Relaxed point defects in RbCu2I3 (Cmcm)

Each is one defect in a periodic cell, named by the atoms that it adds and removes. Nearby atoms may have rearranged, and its site needn't be the most stable one. Unless it was free, the lattice is the bulk crystal's, which may come from another functional.

One I vacancy (Cu16I23Rb8, charge +1), loosely relaxed in r2SCAN+rVV10:
47
Lattice="-11.0417 0 0 0 -13.5049 0 -5.5209 -6.7524 10.6289" pbc="T T T"
Cu -7.316 -6.646 -0.001
Cu -3.757 -6.64 0.019
I -11.08 -11.751 1.308
Rb -5.383 -10.753 1.332
I -8.747 -8.357 1.322
I -2.268 -8.301 1.337
I -5.544 -5.098 1.321
Rb -11.091 -4.808 1.336
I -3.12 -1.667 1.326
Cu -7.315 -6.648 2.644
Cu -3.763 -6.631 2.632
Cu -1.597 -13.535 2.689
Cu -9.998 -13.094 3.152
I -7.596 -12.464 3.715
I -11.023 -15.238 3.937
I -5.546 -8.214 3.924
Rb -5.549 -15.935 3.995
I -3.1 -11.815 3.953
Rb -11.01 -9.179 3.995
I -8.632 -4.91 4.033
I -2.404 -4.942 4.058
Cu -3.713 -6.802 5.232
Cu -12.723 -13.526 5.304
Cu -7.254 -6.668 5.329
Cu -9.222 -13.592 5.478
Rb -5.57 -10.964 6.491
I -13.453 -8.641 6.52
I -10.953 -11.985 6.555
I -8.632 -8.47 6.591
I -14.159 -15.204 6.682
Rb -11.115 -17.734 6.786
I -7.955 -15.407 6.752
I -5.422 -5.223 6.751
Cu -14.717 -6.832 7.803
Cu -9.233 -13.559 8.049
Cu -12.788 -13.417 7.968
Cu -7.212 -6.784 7.972
I -7.899 -11.717 9.217
I -8.638 -18.587 9.324
Rb -5.519 -15.872 9.268
I -14.162 -11.651 9.253
Rb -11.053 -9.179 9.283
I -5.498 -8.48 9.333
I -11.071 -14.966 9.355
I -13.081 -19.272 9.59
Cu -15.492 -19.846 10.125
Cu -7.128 -6.795 10.582

One I vacancy (Cu16I23Rb8, charge -1), relaxed in r2SCAN+rVV10:
47
Lattice="-11.0417 0 0 0 -13.5049 0 -5.5209 -6.7524 10.6289" pbc="T T T"
Cu -3.754 -6.749 0.014
Cu -8.702 -0.438 0.131
I -11.002 -11.974 1.312
Rb -5.572 -11.03 1.328
I -8.728 -8.452 1.329
I -2.419 -8.536 1.328
I -5.552 -5.167 1.319
Rb -10.921 -3.81 1.337
I -3.199 -1.614 1.332
Cu -8.619 -13.959 2.421
Cu -3.761 -6.75 2.644
Cu -7.338 -6.705 2.645
Cu -1.697 -13.409 2.652
Rb -5.876 -15.75 3.781
Rb -11.041 -9.513 3.936
I -5.578 -8.26 3.948
I -2.326 -5.017 3.902
I -11.013 -14.949 4.017
I -7.773 -11.993 4.036
I -3.212 -11.78 4.026
I -8.704 -4.953 3.979
Cu -12.804 -13.491 5.335
Cu -7.357 -6.753 5.318
Cu -3.727 -6.727 5.279
Cu -9.225 -13.616 5.371
I -13.414 -8.551 6.51
Rb -11.108 -17.545 6.603
I -14.332 -15.173 6.629
I -8.811 -8.447 6.648
I -5.504 -5.234 6.576
I -11.02 -11.967 6.724
Rb -5.592 -10.81 6.659
I -7.889 -15.311 6.79
Cu -7.308 -6.752 7.946
Cu -12.862 -13.498 7.969
Cu -9.239 -13.473 8.016
Cu -14.75 -6.867 7.966
I -13.305 -18.697 9.218
I -8.753 -18.547 9.25
Rb -5.514 -16.243 9.335
I -11.093 -15.01 9.336
I -14.245 -11.717 9.295
I -5.516 -8.218 9.257
I -7.82 -11.782 9.388
Rb -11.436 -8.947 9.534
Cu -7.226 -20.165 10.626
Cu -12.863 -13.458 10.626

One Rb vacancy (Cu16I24Rb7, charge -1), relaxed in r2SCAN+rVV10:
47
Lattice="-11.0417 0 0 0 -13.5049 0 -5.5209 -6.7524 10.6289" pbc="T T T"
Cu -9.238 -13.491 0
I -11.039 -11.949 1.324
Rb -5.519 -10.998 1.322
I -8.618 -8.595 1.321
I -2.43 -8.616 1.329
I -5.516 -5.294 1.321
I -7.738 -1.617 1.325
I -3.327 -1.574 1.315
Cu -9.241 -13.485 2.641
Cu -1.802 -13.474 2.641
Cu -7.319 -6.795 2.654
Cu -3.726 -6.816 2.66
I -11.048 -15.052 3.868
I -8.763 -5.059 3.879
I -2.28 -5.081 3.893
I -7.877 -11.755 4.033
I -3.172 -11.747 4.033
Rb -11.042 -9.219 3.968
I -5.529 -8.275 4.041
Rb -5.516 -2.717 3.972
Cu -12.768 -13.538 5.262
Cu -9.322 -13.544 5.266
Cu -7.351 -6.68 5.315
Cu -3.689 -6.709 5.322
Rb -11.043 -17.631 6.577
I -14.216 -15.221 6.595
I -7.864 -15.232 6.59
I -11.037 -11.979 6.618
I -5.513 -5.223 6.648
Rb -5.525 -10.872 6.702
I -13.396 -8.485 6.686
I -8.7 -8.453 6.679
Cu -9.215 -13.467 7.959
Cu -12.874 -13.44 7.952
Cu -14.836 -6.781 8.008
Cu -7.248 -6.766 8.004
I -13.401 -18.504 9.245
I -8.676 -18.477 9.244
I -11.047 -15.028 9.236
Rb -5.522 -15.97 9.309
Rb -11.042 -9.486 9.302
I -14.276 -11.803 9.379
I -7.799 -11.837 9.38
I -5.528 -8.286 9.402
Cu -7.326 -20.221 10.622
Cu -9.244 -13.567 10.622
Cu -12.842 -13.547 10.613

One Cu vacancy (Cu15I24Rb8, charge -1), relaxed in r2SCAN+rVV10:
47
Lattice="-11.0417 0 0 0 -13.5049 0 -5.5209 -6.7524 10.6289" pbc="T T T"
Rb -5.66 -11.088 1.285
I -8.717 -8.492 1.302
I -2.356 -8.537 1.285
I -5.535 -5.232 1.323
Rb -10.984 -3.854 1.295
I -3.128 -1.676 1.307
I -10.923 -12.068 1.421
I -7.852 -1.623 1.424
Cu -3.728 -6.782 2.599
Cu -7.339 -6.746 2.634
Cu -1.755 -13.449 2.675
Cu -9.22 -13.543 2.86
Rb -11.032 -9.442 3.928
I -5.552 -8.295 3.919
I -8.772 -5.036 3.94
I -2.304 -5.026 3.883
I -3.258 -11.783 3.982
Rb -5.51 -2.563 3.964
I -11.072 -15.015 4.136
I -7.84 -11.759 4.135
Cu -3.72 -6.76 5.188
Cu -12.881 -13.467 5.344
Cu -7.359 -6.775 5.274
Cu -9.245 -13.513 5.433
I -13.366 -8.52 6.499
I -5.539 -5.247 6.489
I -8.79 -8.435 6.64
Rb -11.029 -17.703 6.652
I -7.833 -15.257 6.733
I -14.315 -15.182 6.677
I -11.064 -11.962 6.703
Rb -5.511 -10.807 6.692
Cu -14.736 -6.717 7.761
Cu -12.856 -13.501 7.987
Cu -9.243 -13.494 8.018
Cu -7.277 -6.783 7.954
I -13.367 -18.644 9.202
I -5.407 -8.185 9.196
I -8.64 -18.555 9.33
Rb -5.454 -16.405 9.326
I -11.058 -15.031 9.299
I -14.224 -11.737 9.322
I -7.87 -11.734 9.338
Rb -11.171 -9.181 9.338
Cu -12.842 -13.504 10.621
Cu -9.255 -13.508 10.624
Cu -7.108 -6.751 10.625

One interstitial I atom (Cu16I25Rb8, charge +1), loosely relaxed in r2SCAN+rVV10:
49
Lattice="-11.0417 0 0 0 -13.5049 0 -5.5209 -6.7524 10.6289" pbc="T T T"
Cu -7.372 -6.695 0.039
Cu -3.688 -6.717 0.047
I -11.022 -12.19 1.069
I -5.52 -5.18 1.239
Rb -11.027 -4.182 1.205
I -7.946 -2.01 1.18
I -3.065 -1.991 1.161
Rb -5.542 -10.834 1.349
I -8.722 -8.466 1.338
I -2.349 -8.502 1.355
Cu -9.254 -13.689 2.47
Cu -1.764 -13.683 2.478
Cu -7.315 -6.671 2.615
Cu -3.746 -6.692 2.613
Rb -5.513 -15.699 3.94
I -11.033 -15.07 3.948
I -7.571 -12.396 3.935
I -3.474 -12.369 3.904
I -11.051 -10.733 3.927
I -5.533 -8.222 3.909
Rb -11.038 -7.416 3.941
I -2.479 -4.842 3.944
I -8.584 -4.832 3.96
Cu -7.307 -6.704 5.237
Cu -3.734 -6.714 5.231
Cu -12.814 -13.652 5.393
Cu -9.272 -13.659 5.436
I -13.412 -8.571 6.45
Rb -5.519 -10.855 6.502
I -8.676 -8.533 6.474
I -5.509 -5.229 6.639
Rb -11.056 -17.588 6.666
I -7.95 -15.476 6.737
I -14.165 -15.443 6.721
I -11.038 -12.148 6.803
Cu -14.73 -6.83 7.81
Cu -7.342 -6.778 7.822
Cu -12.861 -13.669 8.03
Cu -9.245 -13.686 8.062
I -14.214 -11.791 9.15
I -5.517 -8.348 9.133
I -7.818 -11.861 9.168
Rb -11.035 -9.082 9.161
I -13.308 -18.727 9.298
I -8.784 -18.691 9.304
Rb -5.535 -16.084 9.339
I -11.06 -15.058 9.385
Cu -14.753 -6.986 10.481
Cu -7.306 -6.947 10.473

One interstitial I atom (Cu16I25Rb8, charge -1), relaxed in r2SCAN+rVV10:
49
Lattice="-11.0417 0 0 0 -13.5049 0 -5.5209 -6.7524 10.6289" pbc="T T T"
Cu -7.398 -6.675 0.06
Cu -3.75 -6.66 0.151
I -5.6 -5.09 1.13
I -11.086 -11.95 1.221
Rb -5.456 -11.058 1.3
I -7.838 -1.741 1.255
I -3.553 -1.413 1.337
I -8.85 -8.371 1.397
I -2.239 -8.378 1.377
Rb -11.055 -5.305 1.744
Cu -9.269 -13.513 2.516
Cu -1.87 -13.409 2.576
Cu -7.254 -6.65 2.639
Cu -3.749 -6.716 2.755
I -5.535 -8.283 3.736
I -11.101 -14.963 3.806
I -7.909 -11.845 3.905
I -2.834 -4.618 3.882
Rb -5.663 -15.932 4.021
I -3.123 -11.68 4.011
Rb -10.992 -9.73 4.044
I -8.36 -4.79 4.052
Cu -12.724 -13.424 5.299
Cu -9.446 -13.43 5.309
Cu -7.17 -6.796 5.279
Cu -13.731 -6.719 5.392
I -11.154 -6.755 5.622
Rb -11.115 -17.037 6.633
I -14.293 -15.068 6.614
Rb -5.645 -11.468 6.635
I -8.18 -8.818 6.605
I -7.913 -15.051 6.699
I -14.089 -8.906 6.712
I -5.495 -5.274 6.742
I -11.083 -11.945 6.843
Cu -7.207 -6.856 7.979
Cu -14.88 -6.847 7.976
Cu -12.911 -13.461 8.08
Cu -9.275 -13.415 8.15
Rb -11.104 -8.381 8.898
I -8.807 -18.588 9.105
I -13.322 -18.645 9.235
Rb -5.52 -16.161 9.263
I -14.447 -11.827 9.378
I -11.088 -14.976 9.462
I -7.834 -11.718 9.459
I -5.635 -8.36 9.623
Cu -14.81 -6.799 10.559
Cu -7.429 -6.724 10.583

One interstitial Rb atom (Cu16I24Rb9, charge +1), relaxed in r2SCAN+rVV10:
49
Lattice="-11.0417 0 0 0 -13.5049 0 -5.5209 -6.7524 10.6289" pbc="T T T"
Cu -3.683 -6.531 0.131
Cu -7.367 -6.511 0.197
I -11.024 -11.878 1.077
Rb -5.605 -10.963 1.222
I -8.793 -8.326 1.339
I -2.229 -8.292 1.337
I -7.77 -1.585 1.301
I -3.266 -1.583 1.262
Rb -11.129 -4.268 1.403
I -5.512 -5.109 1.542
Cu -1.858 -13.268 2.42
Cu -9.205 -13.312 2.489
Cu -3.701 -6.703 2.736
Cu -7.366 -6.686 2.762
I -11.068 -14.804 3.7
I -3.17 -11.547 3.787
I -7.889 -11.658 3.927
Rb -11.027 -9.558 3.911
I -5.538 -8.26 3.924
Rb -5.525 -15.973 4.029
I -8.77 -4.949 4.146
I -2.327 -4.974 4.187
Cu -12.845 -13.336 5.018
Cu -9.317 -13.374 5.224
Cu -7.314 -6.77 5.324
Cu -3.766 -6.827 5.328
Rb -11.225 -16.526 6.627
I -7.898 -15.034 6.628
I -14.344 -14.765 6.616
I -11.123 -11.983 6.629
Rb -5.46 -11.191 6.62
I -13.557 -8.712 6.621
I -8.506 -8.705 6.616
Rb -11.019 -6.412 6.612
I -5.526 -5.233 6.623
Cu -14.802 -6.813 7.926
Cu -7.312 -6.789 7.92
Cu -9.302 -13.37 8.026
Cu -12.852 -13.362 8.226
I -13.343 -18.493 9.075
I -8.772 -18.466 9.097
Rb -5.537 -15.99 9.218
I -7.888 -11.639 9.312
Rb -11.041 -9.537 9.327
I -5.529 -8.257 9.321
I -14.213 -11.555 9.447
I -11.055 -14.797 9.553
Cu -14.722 -6.72 10.518
Cu -7.359 -6.675 10.486

One interstitial Cu atom (Cu17I24Rb8, charge +1), relaxed in r2SCAN+rVV10:
49
Lattice="-11.0417 0 0 0 -13.5049 0 -5.5209 -6.7524 10.6289" pbc="T T T"
Cu -3.73 -6.786 0.049
I -8.698 -8.338 1.125
Rb -5.498 -10.865 1.242
I -11.027 -11.955 1.323
I -2.388 -8.586 1.309
I -5.51 -5.206 1.301
I -7.898 -1.818 1.339
Rb -10.99 -4.102 1.367
I -3.172 -1.589 1.421
Cu -9.246 -13.519 2.559
Cu -3.765 -6.833 2.639
Cu -7.325 -6.708 2.606
Cu -1.75 -13.373 2.715
I -7.874 -11.716 3.796
Rb -10.911 -9.107 3.856
I -5.583 -8.304 3.947
I -11.03 -14.955 4.01
I -2.298 -5.158 3.966
I -8.695 -5.007 3.994
Rb -5.478 -2.683 3.987
I -3.205 -11.689 4.137
Cu -9.114 -13.512 5.165
Cu -12.778 -13.469 5.334
Cu -3.772 -6.866 5.269
Cu -7.311 -6.75 5.293
Rb -11.05 -17.63 6.619
I -14.169 -15.236 6.648
I -7.762 -15.157 6.604
I -10.785 -11.875 6.623
Cu -13.354 -11.262 6.61
Rb -5.875 -10.913 6.627
I -13.292 -8.545 6.599
I -8.727 -8.436 6.641
I -5.472 -5.299 6.621
Cu -12.718 -13.445 7.877
Cu -14.792 -6.875 7.942
Cu -7.301 -6.743 7.962
Cu -9.081 -13.529 8.074
I -14.215 -11.673 9.104
I -8.692 -18.492 9.23
Rb -5.534 -16.189 9.248
I -11.007 -14.978 9.213
I -13.339 -18.671 9.254
I -5.556 -8.298 9.285
I -7.849 -11.743 9.448
Rb -10.966 -9.157 9.363
Cu -12.756 -13.382 10.492
Cu -7.302 -20.181 10.619
Cu -14.789 -6.831 10.599

I in place of one Rb atom (Cu16I25Rb7, charge -2), relaxed in r2SCAN+rVV10:
48
Lattice="-11.0417 0 0 0 -13.5049 0 -5.5209 -6.7524 10.6289" pbc="T T T"
Cu -9.277 -13.463 0.036
Cu -1.795 -13.427 0.024
I -11.048 -11.899 1.326
Rb -5.529 -11.65 1.314
I -8.511 -8.696 1.31
I -2.549 -8.701 1.304
I -5.528 -5.307 1.318
I -11.066 -5.123 1.316
I -7.701 -1.596 1.318
I -3.397 -1.541 1.308
Cu -9.267 -13.461 2.608
Cu -1.793 -13.454 2.606
Cu -7.335 -6.827 2.646
Cu -3.719 -6.821 2.628
Rb -11.054 -7.77 3.746
I -11.056 -15.114 3.766
I -5.523 -8.366 3.987
Rb -5.529 -2.747 4.041
I -7.794 -11.873 4.056
I -3.259 -11.848 4.053
I -8.486 -5.055 4.133
I -2.588 -5.062 4.144
Cu -9.318 -13.669 5.194
Cu -12.789 -13.644 5.195
Cu -7.092 -6.78 5.432
Cu -3.981 -6.775 5.457
I -11.046 -11.958 6.314
Rb -11.059 -17.508 6.535
I -13.417 -8.517 6.62
I -8.695 -8.508 6.616
I -14.207 -15.259 6.653
I -7.89 -15.266 6.659
Rb -5.53 -10.741 6.731
I -5.538 -5.215 6.943
Cu -12.615 -13.503 7.825
Cu -9.492 -13.515 7.822
Cu -14.849 -6.91 8.078
Cu -7.281 -6.896 8.07
I -14.014 -11.785 9.13
I -8.089 -11.795 9.12
I -13.323 -18.624 9.212
I -8.771 -18.577 9.202
Rb -11.052 -9.504 9.219
I -11.058 -15.108 9.267
Rb -5.527 -14.508 9.514
I -5.547 -8.36 9.507
Cu -12.868 -13.563 10.606
Cu -9.24 -13.567 10.598

Rb in place of one I atom (Cu16I23Rb9, charge +2), relaxed in r2SCAN+rVV10:
48
Lattice="-11.0417 0 0 0 -13.5049 0 -5.5209 -6.7524 10.6289" pbc="T T T"
Cu -7.369 -6.756 0.024
Cu -3.724 -6.767 0.024
Rb -11.061 -11.651 1.322
Rb -5.547 -11.047 1.33
I -8.781 -8.519 1.333
I -2.307 -8.521 1.333
I -5.541 -5.287 1.328
Rb -11.074 -4.091 1.331
I -7.818 -1.898 1.337
I -3.281 -1.862 1.325
Cu -7.364 -6.756 2.633
Cu -3.722 -6.761 2.637
Cu -8.859 -14.003 3.141
Cu -2.239 -13.985 3.144
I -8.137 -11.701 3.832
I -2.972 -11.682 3.846
I -11.074 -15.031 3.918
I -5.545 -8.307 3.897
I -2.328 -5.051 4.004
I -8.761 -5.041 3.999
Rb -5.54 -2.728 4.014
Rb -11.061 -7.999 4.09
Cu -7.295 -6.8 5.225
Cu -3.791 -6.81 5.234
Cu -12.893 -13.373 5.52
Cu -9.27 -13.393 5.506
Rb -5.558 -10.858 6.519
I -14.179 -15.281 6.601
I -7.957 -15.28 6.602
I -5.54 -5.208 6.605
I -11.07 -11.952 6.682
I -13.484 -8.549 6.692
I -8.654 -8.521 6.686
Rb -11.062 -17.603 6.765
Cu -14.777 -6.65 7.781
Cu -7.366 -6.617 7.768
Cu -12.82 -13.555 8.058
Cu -9.323 -13.556 8.056
Rb -5.547 -14.756 9.198
I -14.279 -11.79 9.282
I -7.855 -11.802 9.283
Rb -11.062 -9.476 9.269
I -13.632 -18.454 9.427
I -8.485 -18.425 9.43
I -11.068 -15.061 9.391
I -5.545 -8.251 9.374
Cu -7.757 -7.216 10.149
Cu -14.358 -7.239 10.157

Rb in place of one I atom (Cu16I23Rb9, charge +1, atomic moments summing to 0.5 μB), relaxed in r2SCAN+rVV10:
48
Lattice="-11.0417 0 0 0 -13.5049 0 -5.5209 -6.7524 10.6289" pbc="T T T"
Cu -7.379 -6.753 0.036
Cu -3.718 -6.757 0.034
Rb -11.049 -11.993 1.317
Rb -5.554 -11.162 1.337
I -2.342 -8.555 1.327
I -8.771 -8.541 1.326
I -5.547 -5.265 1.324
Rb -11.07 -3.918 1.327
I -3.278 -1.81 1.329
I -7.824 -1.801 1.358
Cu -3.716 -6.756 2.623
Cu -7.381 -6.749 2.619
Cu -8.719 -14.063 3.33
Cu -2.414 -14.073 3.322
I -8.127 -11.652 3.908
I -2.967 -11.651 3.901
I -5.555 -8.298 3.859
I -11.081 -14.96 3.977
Rb -11.061 -7.959 3.994
I -8.765 -5.008 3.967
I -2.328 -5.012 3.966
Rb -5.542 -2.679 4.024
Cu -7.313 -6.798 5.187
Cu -3.772 -6.813 5.181
Cu -12.901 -13.388 5.58
Cu -9.223 -13.381 5.594
Rb -5.55 -10.8 6.538
I -13.447 -8.572 6.558
I -8.702 -8.529 6.592
I -5.537 -5.243 6.565
I -14.223 -15.27 6.688
I -7.923 -15.294 6.68
I -11.064 -11.976 6.749
Rb -11.071 -17.56 6.76
Cu -14.701 -6.661 7.699
Cu -7.415 -6.637 7.704
Cu -12.839 -13.558 8.102
Cu -9.296 -13.579 8.113
Rb -5.554 -14.715 9.274
I -14.284 -11.764 9.317
I -7.857 -11.764 9.314
Rb -11.083 -9.388 9.262
I -5.534 -8.212 9.3
I -13.633 -18.399 9.389
I -8.489 -18.43 9.416
I -11.077 -15.064 9.425
Cu -14.168 -7.35 9.946
Cu -7.89 -7.358 9.964

Cu in place of one I atom (Cu17I23Rb8, charge +2), relaxed in r2SCAN+rVV10:
48
Lattice="-11.0417 0 0 0 -13.5049 0 -5.5209 -6.7524 10.6289" pbc="T T T"
Cu -1.647 -13.194 0.07
Cu -3.674 -6.718 0.066
Rb -5.164 -10.878 1.322
I -8.598 -8.46 1.288
Rb -10.862 -5.433 1.313
I -5.487 -5.152 1.307
Cu -0.816 -1.729 1.29
I -3.397 -1.328 1.263
I -10.979 -11.71 1.363
I -2.178 -8.41 1.357
Cu -1.632 -13.293 2.646
Cu -7.225 -6.722 2.632
Cu -3.694 -6.71 2.596
I -10.883 -15.355 3.625
Cu -10.316 -12.856 3.713
I -7.746 -12.118 3.69
I -5.447 -8.276 3.922
I -2.312 -4.946 3.901
Rb -5.485 -2.584 3.999
I -3.082 -11.816 4.13
Rb -10.779 -9.026 4.11
I -8.569 -5.045 4.083
Cu -12.471 -13.628 5.14
Cu -3.584 -6.802 5.123
Cu -7.124 -6.775 5.349
Cu -8.787 -13.28 5.684
I -13.958 -15.297 6.538
I -10.868 -12.026 6.499
I -13.414 -8.633 6.537
I -7.896 -15.405 6.643
Rb -5.603 -10.952 6.55
I -5.317 -5.255 6.735
Rb -11.123 -4.274 6.722
I -8.423 -8.454 6.821
Cu -14.374 -6.591 7.634
Cu -12.662 -13.557 7.931
Cu -9.047 -13.643 8.17
Cu -6.851 -6.827 8.207
I -8.49 -18.447 9.135
I -14.083 -11.783 9.142
Rb -5.374 -15.849 9.184
Rb -11.1 -9.328 9.246
I -10.947 -15.039 9.329
I -7.837 -11.729 9.325
I -13.226 -19.01 9.63
I -5.333 -8.64 9.617
Cu -15.77 -6.188 9.738
Cu -12.74 -13.463 10.588

Cu in place of one I atom (Cu17I23Rb8, charge -2), loosely relaxed in r2SCAN+rVV10:
48
Lattice="-11.0417 0 0 0 -13.5049 0 -5.5209 -6.7524 10.6289" pbc="T T T"
Cu -7.339 -6.799 0.043
Cu -3.698 -6.841 0.026
Cu -1.979 -12.754 0.167
Cu -8.959 -12.837 0.3
Rb -5.516 -11.707 1.334
I -2.422 -8.718 1.296
I -8.7 -8.598 1.326
I -5.508 -5.279 1.314
Rb -11.044 -3.673 1.297
I -7.75 -1.689 1.281
Cu -11.019 -12.498 1.361
I -3.326 -1.626 1.363
Cu -2.008 -12.87 2.48
Cu -9.064 -12.846 2.615
Cu -3.697 -6.859 2.577
Cu -7.337 -6.795 2.604
Rb -11.048 -10.102 3.707
I -2.281 -5.095 3.837
I -11.06 -14.683 3.9
I -5.534 -8.338 3.876
I -8.754 -5.039 3.885
Rb -5.58 -16.001 4.007
I -3.4 -11.827 4.348
I -7.511 -11.975 4.42
Cu -7.342 -6.81 5.197
Cu -3.702 -6.845 5.169
Cu -9.236 -13.594 5.44
Cu -12.856 -13.529 5.446
Rb -11.103 -17.265 6.378
I -5.513 -5.265 6.415
I -8.744 -8.555 6.48
I -13.282 -8.533 6.489
I -7.852 -15.372 6.79
I -14.306 -15.268 6.762
I -11.02 -12.025 6.823
Rb -5.482 -10.426 6.921
Cu -14.753 -6.809 7.762
Cu -7.331 -6.786 7.8
Cu -12.856 -13.56 8.064
Cu -9.236 -13.612 8.068
I -8.982 -18.658 8.911
I -13.173 -18.65 8.953
Rb -10.995 -9.275 9.265
I -11.072 -15.092 9.391
I -7.788 -11.853 9.368
I -14.255 -11.786 9.378
I -5.521 -7.846 9.383
Rb -5.491 -16.888 9.564

Cu in place of one I atom (Cu17I23Rb8, charge -1, atomic moments summing to 0.6 μB), relaxed in r2SCAN+rVV10:
48
Lattice="-11.0417 0 0 0 -13.5049 0 -5.5209 -6.7524 10.6289" pbc="T T T"
Cu -7.335 -6.796 0.006
Cu -3.705 -6.832 0.005
Cu -1.821 -13.168 0.156
Cu -9.101 -13.111 0.286
Rb -5.52 -11.353 1.318
I -8.697 -8.591 1.296
I -2.373 -8.629 1.322
I -5.518 -5.275 1.31
Rb -11.038 -3.84 1.283
I -7.768 -1.634 1.342
I -3.266 -1.604 1.32
Cu -11.027 -12.3 1.376
Cu -1.808 -13.207 2.603
Cu -7.35 -6.798 2.603
Cu -3.706 -6.807 2.602
Cu -9.278 -13.246 2.696
Rb -11.024 -9.852 3.814
I -5.531 -8.308 3.906
I -8.737 -5.026 3.894
I -2.32 -5.032 3.88
I -11.066 -14.872 3.968
Rb -5.512 -2.561 3.971
I -7.716 -11.81 4.2
I -3.283 -11.757 4.17
Cu -7.347 -6.794 5.22
Cu -3.711 -6.798 5.206
Cu -12.875 -13.507 5.357
Cu -9.222 -13.539 5.352
Rb -11.075 -17.521 6.514
I -5.526 -5.259 6.477
I -13.296 -8.473 6.553
I -8.764 -8.479 6.569
I -7.84 -15.3 6.684
I -14.283 -15.238 6.706
I -11.031 -12.033 6.733
Rb -5.498 -10.595 6.8
Cu -14.754 -6.746 7.813
Cu -7.332 -6.752 7.867
Cu -9.225 -13.573 8.012
Cu -12.847 -13.539 8.017
I -13.339 -18.533 9.13
I -8.783 -18.535 9.12
I -11.05 -15.073 9.337
I -14.215 -11.755 9.341
I -7.832 -11.816 9.342
Rb -11.039 -9.363 9.302
I -5.504 -7.99 9.349
Rb -5.539 -16.624 9.446
